Relaxed structures: C2/c BiO2(100) on P-43m Cu3VS4(100)

2 cells of BiO2(100) on 2 of Cu3VS4(100), with [01-1] along [011]; the film is strained by +3.4% and −4.0% in the plane and +0.4% along its normal. The learned potential PET-MAD placed the film on the substrate, for up to three pairs of terminations. DFT then relaxed up to 6 Å on each side of the interface, with the rest of the substrate held and the rest of the film rigid, and the same atoms of each slab alone.

The interface (32 Bi, 30 Cu, 64 O, 40 S and 10 V atoms), relaxed in r2SCAN+rVV10:
176
Lattice="5.3421 5.3421 0 -5.3421 5.3421 0 0 0 64" pbc="T T F"
Cu 2.665 2.666 7.067
S 1.368 1.368 8.23
S -1.421 3.92 8.202
S 1.411 6.751 8.204
S -1.375 9.304 8.23
V 2.668 8.008 9.443
Cu -0.009 2.705 9.495
Cu -2.638 5.33 9.495
Cu 2.629 5.346 9.497
V -2.674 8.008 9.547
Cu 0.004 7.966 9.498
S 1.396 3.938 10.791
S -1.406 6.737 10.793
S 3.941 6.736 10.752
S 1.395 9.279 10.752
Cu -2.669 2.671 12.155
Cu 2.669 2.674 12.192
S 1.397 1.397 13.572
S -1.397 3.945 13.572
S 3.945 3.945 13.572
S 1.397 6.739 13.572
V -2.671 2.671 14.846
Cu 0 2.671 14.846
V 2.671 2.671 14.846
Cu -2.671 5.342 14.846
Cu 2.671 5.342 14.846
Cu 0 8.013 14.846
S -1.397 1.397 16.12
S -3.945 3.945 16.12
S 1.397 3.945 16.12
S -1.397 6.739 16.12
Cu -2.671 2.671 17.517
Cu 2.671 2.671 17.517
S 1.397 1.397 18.914
S -1.397 3.945 18.914
S 3.945 3.945 18.914
S 1.397 6.739 18.914
V -2.671 2.671 20.188
Cu 0 2.671 20.188
V 2.671 2.671 20.188
Cu -2.671 5.342 20.188
Cu 2.671 5.342 20.188
Cu 0 8.013 20.188
S -1.397 1.397 21.463
S -3.945 3.945 21.463
S 1.397 3.945 21.463
S -1.397 6.739 21.463
Cu -2.671 2.671 22.859
Cu 2.671 2.671 22.859
S 1.397 1.397 24.256
S -1.397 3.945 24.256
S 3.945 3.945 24.256
S 1.397 6.739 24.256
V -2.671 2.671 25.53
Cu 0 2.671 25.53
V 2.671 2.671 25.53
Cu -2.671 5.342 25.53
Cu 2.671 5.342 25.53
Cu 0 8.013 25.53
S -1.397 1.397 26.805
S -3.945 3.945 26.805
S 1.397 3.945 26.805
S -1.397 6.739 26.805
Cu -2.659 8.016 28.201
Cu 2.647 7.996 28.197
S -1.41 3.925 29.565
S -3.938 6.717 29.563
S 1.36 6.754 29.597
S -1.393 9.277 29.616
Cu 0.001 2.657 30.801
Cu -2.658 5.33 30.832
Cu 2.602 5.316 30.824
V 2.654 2.657 30.881
Cu -0.007 8.006 30.924
V 2.678 7.998 30.864
S 1.372 3.901 32.106
S -1.454 6.73 32.136
S 3.944 6.691 32.071
S -3.874 3.928 32.187
Cu -2.379 2.829 33.604
Bi 0.783 1.288 34.556
Bi 0.621 6.485 34.579
O -1.143 2.249 35.021
O 1.598 8.399 35.091
O 1.533 3.127 35.203
O -1.023 7.619 35.235
O 4.927 5.282 35.992
O -0.461 5.141 36.077
O -3.242 5.794 36.159
O 2.033 5.82 36.189
Bi 3.733 6.826 36.935
Bi 1.07 9.344 36.908
Bi 1.121 4.023 36.977
Bi -1.588 6.781 36.999
O 0.083 2.364 37.815
O -2.552 3.17 37.812
O 2.79 3.136 37.863
O 0.094 7.679 37.893
O -4.767 4.938 38.723
O 3.25 5.857 38.717
O 0.575 4.928 38.758
O -2.086 5.858 38.768
Bi -1.244 4.149 39.871
Bi 4.098 4.149 39.871
Bi -3.934 6.632 39.864
Bi 1.408 6.632 39.864
O -0.391 0.494 40.985
O -3.07 4.937 40.979
O 2.272 4.937 40.979
O -0.391 5.836 40.985
O 0.145 3.087 41.946
O -2.521 7.702 41.946
O 2.821 7.702 41.946
O 0.145 8.429 41.946
Bi -0.863 1.387 42.806
Bi -3.537 4.057 42.809
Bi 1.805 4.057 42.809
Bi -0.863 6.729 42.806
O -1.879 5.033 43.667
O 3.464 5.033 43.667
O -4.55 5.757 43.671
O 0.792 5.757 43.671
O -1.341 2.281 44.626
O 1.333 3.158 44.628
O -1.341 7.624 44.626
O 1.333 8.5 44.628
Bi -0.477 3.961 45.744
Bi -0.477 9.303 45.744
Bi -3.128 6.82 45.752
Bi 2.214 6.82 45.752
O 0.388 2.266 46.86
O -2.276 3.165 46.865
O 3.067 3.165 46.865
O 0.387 7.608 46.86
O -4.406 5.031 47.826
O 0.936 5.031 47.826
O -1.74 5.758 47.827
O 3.602 5.758 47.827
Bi -0.079 1.386 48.689
Bi -2.748 4.058 48.687
Bi 2.594 4.058 48.687
Bi -0.079 6.728 48.689
O 1.579 2.362 49.547
O 1.579 7.704 49.547
O -1.093 3.086 49.551
O -1.093 8.428 49.551
O -3.225 4.953 50.506
O 2.117 4.953 50.506
O -0.551 5.829 50.508
O 4.791 5.829 50.508
Bi 0.329 4.149 51.632
Bi -2.361 6.632 51.624
Bi 2.981 6.632 51.624
Bi 0.329 9.491 51.632
O -4.196 5.861 52.749
O 1.146 5.861 52.749
O -1.535 4.91 52.757
O 3.807 4.91 52.757
O 1.642 3.082 53.636
O 1.642 8.424 53.636
O -1.07 2.285 53.695
O -1.07 7.627 53.695
Bi -2.032 3.997 54.542
Bi 3.311 3.997 54.542
Bi 0.637 1.429 54.555
Bi 0.637 6.771 54.555
O -0.294 4.938 55.276
O -0.294 10.281 55.276
O -3.166 5.62 55.449
O 2.176 5.62 55.449
O 0.217 2.306 56.361
O -2.504 3.268 56.395
O 2.838 3.268 56.395
O 0.217 7.648 56.361
Bi 1.004 4.188 56.908
Bi 1.004 9.53 56.908

The strained slab of C2/c BiO2(100) alone (32 Bi and 64 O atoms), relaxed in r2SCAN+rVV10:
96
Lattice="5.3421 5.3421 0 -5.3421 5.3421 0 0 0 35.84" pbc="T T F"
Bi 0.7 1.246 6.784
Bi 0.699 6.587 6.784
O -1.126 2.168 7.287
O 1.502 3.109 7.332
O -1.126 7.511 7.287
O 1.501 8.451 7.332
O -0.456 5.168 8.237
O 4.886 5.169 8.236
O -3.324 5.816 8.385
O 2.019 5.816 8.385
Bi 1.075 4.002 9.121
Bi -1.61 6.786 9.133
Bi 3.732 6.786 9.133
Bi 1.075 9.344 9.122
O 0.064 2.353 10.029
O -2.575 3.14 9.995
O 2.767 3.14 9.994
O 0.063 7.695 10.029
O -4.77 4.916 10.928
O 0.572 4.916 10.928
O -2.093 5.856 10.918
O 3.249 5.856 10.918
Bi -1.257 4.141 12.045
Bi 4.085 4.141 12.045
Bi -3.948 6.624 12.037
Bi 1.394 6.624 12.037
O -0.405 0.485 13.159
O -3.084 4.929 13.153
O 2.259 4.929 13.153
O -0.405 5.828 13.159
O 0.131 3.079 14.12
O -2.535 7.694 14.119
O 2.808 7.694 14.119
O 0.131 8.421 14.12
Bi -0.877 1.379 14.98
Bi -3.55 4.049 14.982
Bi 1.792 4.049 14.982
Bi -0.877 6.721 14.98
O -1.892 5.025 15.84
O 3.45 5.025 15.84
O -4.564 5.749 15.845
O 0.778 5.749 15.845
O -1.354 2.273 16.8
O 1.32 3.15 16.802
O -1.354 7.616 16.8
O 1.32 8.492 16.802
Bi -0.49 3.953 17.918
Bi -3.142 6.812 17.925
Bi 2.2 6.812 17.925
Bi -0.49 9.295 17.918
O 0.374 2.258 19.033
O -2.289 3.157 19.039
O 3.053 3.157 19.039
O 0.374 7.6 19.033
O -4.419 5.023 20
O 0.923 5.023 20
O -1.754 5.75 20
O 3.589 5.75 20
Bi -0.093 1.378 20.863
Bi -2.761 4.05 20.86
Bi 2.581 4.05 20.86
Bi -0.093 6.72 20.863
O 1.566 2.354 21.721
O -1.106 3.078 21.725
O 1.566 7.696 21.721
O -1.106 8.42 21.725
O -3.239 4.944 22.68
O 2.103 4.945 22.68
O -0.565 5.821 22.682
O 4.777 5.821 22.682
Bi 0.316 4.141 23.806
Bi -2.375 6.624 23.798
Bi 2.967 6.624 23.798
Bi 0.316 9.483 23.806
O -1.549 4.902 24.93
O 3.793 4.902 24.93
O -4.21 5.853 24.923
O 1.133 5.853 24.923
O 1.628 3.074 25.809
O 1.628 8.416 25.809
O -1.083 2.277 25.869
O -1.083 7.619 25.869
Bi 0.624 1.421 26.729
Bi -2.045 3.988 26.716
Bi 3.297 3.988 26.716
Bi 0.624 6.763 26.729
O -0.307 4.93 27.45
O -0.307 10.273 27.45
O -3.179 5.612 27.622
O 2.163 5.612 27.622
O 0.203 2.297 28.535
O 0.203 7.64 28.535
O -2.518 3.26 28.569
O 2.824 3.26 28.569
Bi 0.991 4.18 29.082
Bi 0.991 9.522 29.082
